Relaxed structures from a DFT study of these cases:
- an O vacancy near the interface of amorphous HfO2 on amorphous InGa3Zn2O8
- an O vacancy with 2 La in place of 2 Hf beside it near the interface of amorphous HfO2 on amorphous InGa3Zn2O8

They can include metastable forms and reference structures, such as a clean host or a free molecule. Learned potentials proposed many of the starting structures, and made any amorphous part.

A periodic cell (Ga30Hf38In10La2O159Zn20), relaxed in r2SCAN:
259
Lattice="11 0 0 0 11 0 0 0 25.96" pbc="T T T"
Ga 0.842 4.873 0.215
O 0.553 1.424 0.486
Ga 1.829 9.339 0.549
O 4.412 10.941 0.66
O 4.537 5.705 0.753
O 0.57 8.028 0.8
Zn 4.845 1.854 0.93
O 3.468 8.431 0.904
In 9.584 2.422 0.978
O 10.278 5.823 1
O 7.662 9.92 1.334
O 1.868 5.624 1.646
Zn 7.257 0.801 1.738
O 7.261 5.834 1.698
Zn 7.162 7.922 1.748
In 9.784 9.871 1.812
O 1.034 10.383 1.897
Zn 5.763 4.568 2.034
Ga 1.424 1.375 2.145
O 3.229 1.982 2.072
O 6.251 2.62 2.128
Ga 4.586 9.76 2.083
Zn 2.767 3.883 2.279
Ga 0.517 6.835 2.293
O 9.153 7.831 2.29
In 3.504 6.822 2.431
O 9.319 0.89 2.471
O 8.96 3.664 2.534
Ga 8.988 5.527 2.524
O 0.913 3.215 2.576
O 5.359 8.11 2.782
O 5.823 0.074 3.054
O 1.704 7.895 3.242
O 4.206 4.805 3.3
O 3.378 10.16 3.425
Zn 4.087 1.022 3.633
Zn 7.593 2.86 3.595
O 10.674 5.806 3.599
Ga 1.494 9.743 3.663
O 1.206 0.799 4.008
O 10.347 9.716 3.994
Ga 0.468 4.205 4.081
O 8.236 6.092 4.214
In 9.154 7.973 4.436
In 10.131 0.889 4.491
Ga 6.822 10.697 4.53
Ga 5.596 7.908 4.63
O 3.735 6.992 4.659
O 7.214 8.931 4.702
O 8.092 1.026 4.985
O 10.451 3.015 5.075
O 6.724 3.605 5.081
Ga 3.771 5.109 5.098
O 3.725 1.99 5.194
O 1.934 4.757 5.165
Ga 7.363 5.231 5.54
O 1.729 9.541 5.544
O 6.002 6.455 5.663
Ga 2.891 8.179 5.789
O 5.965 0.308 6.046
In 1.974 1.173 5.975
Zn 5.209 2.779 6.081
O 4.683 8.778 6.246
O 9.901 7.896 6.37
O 10.82 0.384 6.56
Zn 0.078 9.392 6.596
O 4.385 4.479 6.734
Ga 7.578 1.165 6.83
Ga 10.615 3.313 6.887
Zn 1.701 5.325 7.048
Ga 4.805 10.418 7.123
O 8.141 5.343 7.229
O 2.179 7.326 7.235
O 1.282 2.624 7.303
O 10.805 5.091 7.282
Zn 5.908 7.357 7.318
O 3.114 0.074 7.4
Ga 9.613 6.497 7.506
O 9.188 2.344 7.605
O 6.423 2.387 7.597
O 8.345 10.819 7.908
Ga 9.995 0.66 8.297
O 7.345 7.837 8.437
In 7.782 3.713 8.621
O 0.433 9.892 8.603
Ga 4.459 4.612 8.65
O 4.747 6.671 8.717
O 5.713 10.504 8.716
O 2.612 5.126 8.79
Ga 3.03 7.288 8.864
Ga 2.218 10.445 8.887
Zn 2.134 2.634 9.021
Ga 7.438 9.572 9.063
O 10.206 7.214 9.168
Zn 5.626 1.517 9.304
O 4.09 2.86 9.347
O 3.383 9.145 9.499
O 6.147 4.712 9.638
O 2.136 0.874 9.978
Ga 10.654 8.873 9.96
O 10.064 1.102 10.12
O 7.326 2.127 10.113
O 0.796 3.527 10.121
O 8.93 4.555 10.122
In 6.367 6.815 10.196
O 8.951 9.506 10.298
O 2.01 7.042 10.351
Ga 1.644 5.154 10.487
Ga 9.456 6.234 10.549
Ga 4.771 9.981 10.617
O 6.381 9.037 10.697
O 5.001 0.729 11.041
Zn 0.757 0.669 11.198
Ga 8.539 1.295 11.262
Zn 6.897 3.613 11.429
O 8.084 7.041 11.412
O 0.761 9.24 11.45
In 10.338 3.573 11.542
O 10.967 5.708 11.489
In 3.843 2.36 11.565
O 2.877 4.301 11.616
O 5.116 6.694 11.84
Ga 2.36 8.217 11.758
Ga 8.047 9.003 11.933
O 3.791 9.349 12.215
O 8.555 2.893 12.339
O 7.968 0.006 12.386
O 5.319 3.735 12.534
Ga 4.062 5.365 12.503
O 10.924 0.91 12.846
O 2.627 1.251 12.851
O 2.614 6.761 12.901
Zn 5.333 8.102 13.128
O 9.562 8.478 13.153
Zn 10.664 10.043 13.28
O 0.207 3.738 13.491
O 6.933 9.038 13.454
La 0.188 6.63 13.659
Zn 3.061 10.447 13.692
Hf 1.184 2.119 14.053
Hf 6.999 0.187 14.263
O 4.135 5.277 14.373
O 1.844 8.597 14.374
O 5.489 1.731 14.457
Zn 8.377 8.261 14.681
Hf 5.367 3.782 14.822
O 8.248 1.569 15.012
Hf 3.174 7.05 14.959
O 4.94 7.943 14.995
O 10.93 10.335 15.156
La 9.105 3.769 15.295
O 2.657 2.6 15.398
O 6.888 4.818 15.425
O 1.624 5.807 15.377
O 9.975 5.907 15.393
O 8.207 10.1 15.503
O 5.507 10.465 15.479
O 2.793 10.862 15.532
O 0.131 1.856 15.729
Hf 9.59 0.509 16.145
Hf 4.368 1.094 16.137
O 7.707 7.561 16.326
Hf 1.331 9.443 16.303
O 4.9 3.214 16.633
Hf 6.02 8.831 16.649
O 2.67 7.851 16.768
O 10.827 7.941 16.764
Hf 0.395 5.964 16.915
O 10.878 3.954 16.978
Hf 1.641 2.87 17.173
O 8.42 4.292 17.499
Hf 6.947 5.689 17.495
O 5.292 7.143 17.548
O 5.77 1.041 17.648
O 10.115 10.247 17.684
O 9.273 1.701 17.846
Hf 9.058 8.407 17.83
O 3.248 1.758 17.94
O 2.033 4.696 18.017
O 2.017 10.113 18.03
O 7.404 9.598 18.052
O 4.872 9.61 18.202
Hf 3.579 8.041 18.562
O 0.762 1.764 18.687
Hf 5.167 2.781 18.695
O 8.16 6.777 18.718
Hf 9.85 3.576 18.77
O 5.934 4.633 18.811
O 10.653 5.701 18.874
O 1.583 7.521 19.155
Hf 9.978 0.431 19.305
Hf 6.295 10.897 19.303
Hf 2.524 0.453 19.428
O 10.022 8.345 19.619
O 3.735 6.338 19.689
O 6.801 2.054 19.777
Hf 1.641 5.576 19.872
O 4.501 0.905 20.06
O 8.658 4.478 20.121
O 3.127 9.427 20.226
O 8.271 10.785 20.205
O 0.64 10.789 20.33
O 4.209 3.437 20.408
O 0.526 3.917 20.374
Hf 9.375 6.399 20.429
O 9.635 2.111 20.506
Hf 0.851 8.736 20.604
O 6.05 9.717 21.048
O 2.247 1.69 21.198
Hf 7.597 3.157 21.245
Hf 4.566 5.296 21.221
O 0.287 6.743 21.339
O 7.967 7.612 21.31
Hf 0.409 2.325 21.532
O 2.522 5.511 21.745
O 6.534 4.863 21.79
Hf 8.029 9.555 21.829
Hf 4.272 9.031 21.923
Hf 4.149 1.991 21.954
O 10.169 9.396 21.991
O 5.188 7.142 22.07
O 2.199 8.385 22.238
O 9.017 5.559 22.403
O 6.167 2.12 22.502
O 4.099 10.963 22.552
O 4.152 3.945 22.898
Hf 7.164 6.581 22.884
O 8.63 2.791 22.992
Hf 1.55 6.699 23.083
O 0.418 3.463 23.179
O 0.33 0.925 23.307
O 7.204 8.594 23.534
O 8.585 10.729 23.507
Hf 10.57 10.13 23.756
Hf 9.587 4.381 23.918
O 0.27 8.19 24.018
O 3.131 1.75 24.104
O 4.234 8.925 24.065
Hf 7.084 2.13 24.365
O 3.086 6.297 24.404
O 0.268 5.78 24.549
O 5.781 5.864 24.456
O 6.043 0.27 24.627
Hf 3.895 10.886 24.574
Hf 1.217 2.163 24.691
O 8.517 6.406 24.681
Hf 4.098 4.42 24.778
O 1.911 10.358 25.011
O 8.05 3.802 25.194
Hf 7.439 9.908 25.154
Hf 4.628 7.407 25.319
O 5.428 2.977 25.374
Hf 10.145 7.349 25.436
O 9.549 9.393 25.535
O 10.661 3.515 25.559
O 2.312 3.803 25.602
Zn 7.192 5.421 25.795
O 8.149 1.169 25.883
O 6.299 8.294 25.953

A periodic cell (Ga30Hf38In10La2O159Zn20), relaxed in r2SCAN:
259
Lattice="11 0 0 0 11 0 0 0 25.96" pbc="T T T"
O 6.238 8.342 0.008
Ga 0.823 4.791 0.24
O 0.573 1.331 0.39
Ga 1.797 9.335 0.558
O 4.275 10.98 0.687
O 4.49 5.724 0.762
O 0.495 8.06 0.838
O 3.43 8.441 0.93
Zn 4.749 1.888 0.976
O 10.26 5.805 0.976
In 9.67 2.433 1.079
O 7.657 9.945 1.311
Zn 7.244 0.832 1.708
O 1.833 5.532 1.687
O 7.191 5.865 1.696
Zn 7.085 7.962 1.764
In 9.775 9.837 1.785
O 1.053 10.39 1.922
Zn 5.711 4.578 2.044
Ga 1.403 1.343 2.094
O 6.202 2.627 2.143
Ga 4.518 9.776 2.103
O 3.161 2.055 2.17
Ga 0.522 6.8 2.279
O 9.05 7.811 2.295
O 0.615 3.108 2.357
O 9.315 0.862 2.464
Ga 8.906 5.602 2.514
In 3.481 6.781 2.474
O 8.889 3.72 2.566
Zn 2.672 3.873 2.71
O 5.276 8.109 2.837
O 5.793 0.082 3.033
O 1.711 7.878 3.199
O 4.29 4.907 3.389
O 3.364 10.183 3.486
Zn 7.52 2.891 3.613
O 10.596 5.834 3.573
Zn 4.076 1.039 3.683
Ga 1.499 9.716 3.691
Ga 0.23 4.128 3.884
O 1.2 0.838 4.018
O 10.348 9.695 3.956
O 8.171 6.108 4.245
In 9.097 7.997 4.426
In 10.121 0.862 4.469
Ga 6.787 10.716 4.518
O 1.957 4.351 4.593
Ga 5.527 7.918 4.681
O 7.154 8.946 4.702
O 3.601 6.961 4.802
O 8.083 1.025 4.966
O 10.335 3.013 5.035
O 6.674 3.59 5.143
O 3.751 2.06 5.226
Ga 3.567 5.09 5.17
Ga 7.265 5.241 5.54
O 1.682 9.468 5.563
O 5.962 6.506 5.741
Ga 2.861 8.17 5.947
In 1.949 1.345 5.954
O 5.973 0.328 6.057
Zn 5.15 2.886 6.209
O 4.667 8.792 6.324
O 9.785 8.021 6.375
O 10.876 0.434 6.526
Zn 0.055 9.437 6.621
Ga 7.588 1.198 6.809
Ga 10.528 3.477 6.798
O 4.194 4.559 6.845
O 10.639 5.267 7.145
Ga 4.829 10.454 7.165
O 3.138 0.183 7.34
O 1.137 2.724 7.339
O 8.005 5.331 7.251
Zn 5.887 7.4 7.393
Ga 9.264 6.696 7.518
O 2.182 7.464 7.485
O 6.436 2.399 7.641
O 9.178 2.392 7.558
O 8.438 10.865 7.889
Zn 1.097 5.94 8.06
Ga 10.071 0.749 8.239
O 7.534 7.789 8.352
O 0.508 9.997 8.61
In 7.801 3.717 8.678
O 5.877 10.526 8.696
Ga 4.404 4.737 8.768
Ga 2.295 10.524 8.831
O 4.781 6.76 8.863
Zn 2.049 2.772 8.951
O 10.37 7.164 9.035
Ga 7.628 9.557 9.014
Ga 3.073 7.492 9.118
O 4.03 2.916 9.168
Zn 5.681 1.553 9.29
O 2.578 5.499 9.316
O 3.619 9.322 9.338
O 6.177 4.716 9.712
O 9.314 4.43 9.904
O 2.181 0.937 9.964
Ga 10.968 8.819 9.981
O 10.162 1.235 10.064
O 7.363 2.14 10.187
In 6.501 6.786 10.238
O 9.15 9.424 10.245
O 1.67 7.828 10.299
Ga 9.662 6.136 10.414
O 6.537 9.011 10.628
Ga 4.925 9.994 10.552
O 1.439 3.387 10.709
O 5.004 0.764 10.988
Zn 0.747 0.62 11.17
Ga 8.68 1.319 11.249
In 3.525 2.22 11.233
Ga 2.067 5.199 11.163
O 8.3 6.939 11.316
O 0.142 5.659 11.407
In 10.556 3.506 11.53
Zn 6.989 3.432 11.615
O 3.66 4.274 11.584
O 0.704 9.638 11.622
Ga 8.21 8.972 11.87
O 5.343 6.714 11.957
Ga 2.177 8.401 12.056
O 3.859 9.356 12.188
O 8.771 2.899 12.303
O 8.155 0.014 12.379
O 2.439 6.549 12.538
Ga 4.829 5.142 12.657
O 0.056 1.137 12.863
O 2.818 1.361 12.961
O 5.988 3.792 13.129
O 9.629 8.49 13.134
Zn 5.374 8.216 13.152
Zn 10.636 10.197 13.249
O 7.03 9.074 13.36
O 0.455 3.887 13.453
La 0.043 6.5 13.634
Zn 3.301 10.607 13.6
Hf 1.348 2.258 14.068
O 1.83 8.423 14.051
Hf 7.134 0.19 14.264
O 4.044 5.17 14.328
Zn 8.448 8.324 14.639
Hf 3.106 6.914 14.764
O 8.431 1.581 14.936
O 4.909 7.76 14.947
O 5.513 1.666 14.961
O 0.014 10.288 15.102
Hf 5.01 3.64 15.238
O 1.547 5.801 15.318
O 5.659 10.231 15.318
La 8.673 3.87 15.36
O 9.887 5.783 15.4
O 8.344 10.163 15.437
O 2.856 10.653 15.433
O 2.869 2.839 15.461
O 6.603 4.846 15.684
O 0.454 1.757 15.773
Hf 9.751 0.545 16.102
O 7.751 7.575 16.222
Hf 1.341 9.318 16.237
Hf 4.476 0.5 16.402
O 2.709 7.778 16.599
Hf 6.013 8.608 16.557
O 10.81 7.856 16.708
Hf 0.327 5.84 16.898
O 10.796 3.834 16.967
Hf 1.683 2.824 17.194
O 4.961 3.804 17.214
O 8.215 4.135 17.639
O 10.045 10.175 17.618
O 5.912 1.101 17.706
O 5.268 7.109 17.671
O 9.348 1.647 17.814
Hf 6.638 5.429 17.752
Hf 8.992 8.314 17.794
O 4.689 9.759 17.765
O 3.316 1.632 17.883
O 1.983 10.009 17.948
O 1.958 4.702 17.952
O 7.295 9.478 18.028
Hf 3.481 8.037 18.488
O 0.859 1.631 18.672
O 8.056 6.683 18.684
Hf 9.816 3.514 18.784
O 10.582 5.644 18.847
Hf 5.123 2.693 18.894
O 1.536 7.492 19.078
Hf 10.018 0.345 19.259
Hf 6.378 10.884 19.317
Hf 2.531 0.367 19.412
O 5.941 4.599 19.461
O 3.668 6.318 19.638
O 9.963 8.271 19.586
O 6.822 1.976 19.876
Hf 1.622 5.544 19.859
O 4.517 0.855 20.035
O 3.236 9.379 20.115
O 8.692 4.411 20.205
O 8.3 10.711 20.154
O 0.57 3.83 20.284
O 0.655 10.652 20.266
O 9.694 2.016 20.448
Hf 9.305 6.358 20.416
O 3.997 3.346 20.461
Hf 0.769 8.64 20.583
O 6.051 9.681 20.985
Hf 4.602 5.239 21.146
O 2.224 1.521 21.186
Hf 7.512 3.187 21.311
O 0.255 6.663 21.293
O 7.933 7.586 21.318
Hf 0.417 2.268 21.492
O 2.514 5.484 21.713
Hf 8.019 9.524 21.831
Hf 4.274 8.972 21.897
Hf 4.085 1.947 22.035
O 6.504 4.83 21.989
O 5.166 7.1 22.008
O 10.152 9.338 21.975
O 2.191 8.331 22.137
O 8.993 5.582 22.438
O 6.104 2.092 22.543
O 4.125 10.903 22.547
O 4.127 3.925 22.912
Hf 7.131 6.584 22.929
O 8.601 2.749 22.974
O 0.373 3.43 23.116
Hf 1.552 6.651 23.065
O 0.319 0.883 23.252
O 7.105 8.627 23.503
O 8.591 10.687 23.495
Hf 10.584 10.091 23.748
Hf 9.574 4.341 23.884
O 3.097 1.676 24.042
O 0.289 8.151 23.99
O 4.197 8.879 24.042
Hf 7.038 2.159 24.41
O 3.048 6.307 24.405
O 0.247 5.734 24.529
O 5.732 5.91 24.48
Hf 1.185 2.142 24.643
Hf 3.87 10.826 24.575
O 6.018 0.262 24.694
O 8.455 6.524 24.704
Hf 4.067 4.439 24.78
O 1.88 10.276 24.968
O 7.966 3.889 25.091
Hf 7.432 9.901 25.141
O 5.364 2.976 25.404
Hf 10.154 7.311 25.412
Hf 4.581 7.41 25.363
O 10.614 3.469 25.529
O 2.265 3.78 25.49
O 9.553 9.377 25.514
Zn 7.165 5.473 25.8
O 8.157 1.256 25.895

A periodic cell (Ga30Hf38In10La2O159Zn20), relaxed in r2SCAN:
259
Lattice="11 0 0 0 11 0 0 0 25.96" pbc="T T T"
O 6.267 8.3 0.011
Ga 0.837 4.778 0.249
O 0.576 1.306 0.395
Ga 1.809 9.309 0.559
O 4.292 10.963 0.688
O 4.511 5.696 0.751
O 0.528 8.017 0.83
O 3.45 8.416 0.922
Zn 4.756 1.873 0.977
O 10.263 5.785 0.995
In 9.676 2.414 1.084
O 7.652 9.927 1.322
Zn 7.244 0.816 1.711
O 1.84 5.51 1.701
O 7.2 5.845 1.701
Zn 7.096 7.94 1.775
In 9.772 9.83 1.797
O 1.047 10.359 1.925
Zn 5.718 4.559 2.048
Ga 1.402 1.317 2.097
Ga 4.522 9.755 2.099
O 3.161 2.03 2.166
O 6.206 2.61 2.152
Ga 0.524 6.781 2.289
O 9.068 7.802 2.301
O 0.619 3.083 2.36
O 9.315 0.85 2.479
Ga 8.914 5.582 2.517
In 3.486 6.762 2.461
O 8.902 3.7 2.579
Zn 2.674 3.845 2.712
O 5.278 8.089 2.836
O 5.792 0.061 3.034
O 1.714 7.862 3.202
O 4.286 4.893 3.385
O 3.362 10.161 3.48
Zn 7.529 2.868 3.621
O 10.601 5.816 3.587
Zn 4.078 1.013 3.677
Ga 1.5 9.697 3.698
Ga 0.224 4.104 3.879
O 1.194 0.815 4.024
O 10.341 9.682 3.975
O 8.174 6.101 4.242
In 9.101 7.982 4.439
In 10.115 0.842 4.487
Ga 6.785 10.695 4.518
O 1.949 4.322 4.595
Ga 5.511 7.911 4.678
O 7.15 8.926 4.71
O 3.587 6.945 4.803
O 8.073 1.009 4.977
O 10.329 2.998 5.041
O 6.676 3.584 5.141
O 3.748 2.045 5.208
Ga 3.552 5.077 5.16
Ga 7.257 5.241 5.528
O 1.671 9.449 5.571
O 5.948 6.495 5.731
In 1.946 1.352 5.949
O 5.954 0.305 6.049
Ga 2.842 8.143 5.955
Zn 5.141 2.876 6.183
O 4.644 8.788 6.316
O 9.793 7.992 6.394
O 10.866 0.43 6.552
Zn 0.047 9.428 6.636
Ga 7.554 1.167 6.815
Ga 10.529 3.453 6.801
O 4.169 4.536 6.834
O 7.988 5.339 7.243
Ga 4.802 10.45 7.166
O 3.115 0.188 7.344
O 1.155 2.738 7.326
O 10.597 5.221 7.26
Zn 5.876 7.413 7.371
O 2.149 7.435 7.489
O 6.401 2.381 7.625
O 9.168 2.395 7.572
Ga 9.238 6.701 7.56
O 8.417 10.851 7.889
Zn 1.098 5.902 8.081
Ga 10.043 0.738 8.261
O 7.513 7.794 8.354
In 7.763 3.716 8.618
O 0.484 9.964 8.627
Ga 4.374 4.736 8.737
O 5.85 10.53 8.691
O 4.744 6.779 8.809
Ga 2.258 10.53 8.83
Zn 2.018 2.76 8.972
Ga 7.602 9.563 9.032
O 10.305 7.134 9.103
Ga 3.048 7.494 9.123
O 3.994 2.929 9.22
Zn 5.667 1.574 9.316
O 3.579 9.327 9.334
O 2.576 5.491 9.351
O 6.126 4.746 9.643
O 2.124 0.938 9.968
Ga 10.938 8.802 10.01
O 10.128 1.206 10.078
O 8.992 4.48 10.143
O 7.366 2.152 10.15
In 6.444 6.813 10.202
O 1.645 7.798 10.309
O 9.12 9.409 10.264
Ga 9.563 6.173 10.509
Ga 4.887 9.995 10.547
O 6.5 9.027 10.625
O 1.293 3.426 10.658
O 4.982 0.758 10.986
Zn 0.717 0.579 11.21
Ga 8.621 1.29 11.249
Ga 1.969 5.188 11.17
In 3.491 2.163 11.266
O 8.183 6.985 11.371
Zn 7.209 3.679 11.454
O 0.046 5.657 11.478
In 10.477 3.495 11.579
O 3.467 4.181 11.744
O 0.669 9.587 11.665
O 5.138 6.802 11.821
Ga 8.155 8.974 11.897
Ga 2.174 8.383 12.057
O 3.825 9.369 12.174
O 8.741 2.813 12.365
O 8.073 10.974 12.355
Ga 4.703 5.217 12.54
O 2.4 6.528 12.559
O 10.904 1.073 12.862
O 2.627 1.227 12.882
O 6.094 4.066 12.888
Zn 5.315 8.215 13.123
O 9.577 8.454 13.179
Zn 10.574 10.146 13.305
O 6.968 9.046 13.393
O 0.33 3.849 13.537
Zn 3.268 10.56 13.643
La 0.066 6.542 13.714
Hf 1.206 2.162 14.064
O 1.903 8.445 14.091
Hf 7.072 0.184 14.251
O 4.174 5.21 14.343
O 5.525 1.737 14.506
Zn 8.346 8.242 14.664
Hf 3.166 6.925 14.818
Hf 5.453 3.775 14.928
O 8.278 1.569 15.047
O 4.905 7.891 14.959
O 0.068 10.359 15.138
O 2.708 2.506 15.448
La 9.094 3.76 15.435
O 1.619 5.773 15.351
O 8.341 10.1 15.402
O 9.973 5.876 15.521
O 5.609 10.431 15.461
O 2.936 10.718 15.495
O 6.896 4.852 15.631
O 0.163 1.885 15.738
Hf 9.665 0.498 16.138
Hf 4.42 1.054 16.165
Hf 1.443 9.392 16.239
O 7.706 7.552 16.315
O 2.728 7.773 16.643
Hf 6.001 8.756 16.638
O 4.942 3.196 16.739
O 10.89 7.939 16.728
O 10.909 3.941 17.037
Hf 0.472 5.963 16.985
Hf 1.666 2.832 17.201
O 8.395 4.219 17.614
Hf 6.91 5.627 17.632
O 5.29 7.071 17.56
O 5.795 0.989 17.663
O 10.068 10.212 17.666
O 9.321 1.677 17.836
Hf 9.074 8.365 17.798
O 3.27 1.686 17.948
O 2.072 4.681 18.014
O 7.396 9.546 18.007
O 2 10.05 17.973
O 4.851 9.552 18.168
Hf 3.563 7.972 18.522
O 0.801 1.687 18.679
O 8.165 6.756 18.734
Hf 5.165 2.706 18.764
Hf 9.88 3.543 18.824
O 10.649 5.657 18.896
O 5.903 4.612 19.013
O 1.568 7.448 19.069
Hf 9.985 0.379 19.293
Hf 6.311 10.828 19.302
Hf 2.54 0.386 19.427
O 10.038 8.303 19.594
O 3.727 6.319 19.694
O 6.816 1.992 19.798
Hf 1.66 5.525 19.901
O 4.517 0.849 20.055
O 8.696 4.439 20.194
O 3.112 9.359 20.184
O 8.279 10.722 20.184
O 0.574 3.843 20.346
O 0.647 10.712 20.294
O 4.145 3.362 20.43
O 9.657 2.051 20.502
Hf 9.381 6.373 20.454
Hf 0.862 8.675 20.575
O 6.052 9.659 21.026
O 2.255 1.59 21.185
Hf 4.616 5.229 21.178
Hf 7.594 3.105 21.276
O 0.313 6.689 21.313
O 7.97 7.582 21.319
Hf 0.425 2.251 21.527
O 2.551 5.47 21.75
O 6.555 4.813 21.833
Hf 8.036 9.52 21.837
Hf 4.273 8.965 21.915
Hf 4.142 1.936 21.994
O 5.195 7.088 22.039
O 10.182 9.345 21.983
O 2.204 8.33 22.211
O 9.035 5.57 22.44
O 6.163 2.068 22.52
O 4.122 10.899 22.547
O 4.178 3.907 22.904
Hf 7.157 6.559 22.906
O 8.635 2.736 22.998
O 0.399 3.418 23.143
Hf 1.558 6.648 23.092
O 0.345 0.869 23.261
O 7.161 8.582 23.522
O 8.602 10.679 23.511
Hf 10.597 10.078 23.757
Hf 9.584 4.338 23.913
O 0.28 8.133 24.008
O 4.234 8.875 24.049
O 3.122 1.677 24.057
Hf 7.068 2.13 24.408
O 3.071 6.284 24.413
O 5.759 5.87 24.458
O 0.264 5.722 24.556
Hf 3.884 10.826 24.577
O 6.034 0.24 24.688
Hf 1.209 2.128 24.656
O 8.482 6.455 24.701
Hf 4.086 4.407 24.781
O 1.899 10.259 24.975
O 7.98 3.855 25.115
Hf 7.443 9.875 25.149
Hf 4.607 7.384 25.347
O 5.386 2.949 25.403
Hf 10.152 7.295 25.431
O 10.63 3.455 25.545
O 2.283 3.766 25.506
O 9.558 9.357 25.534
Zn 7.168 5.446 25.805
O 8.171 1.229 25.906
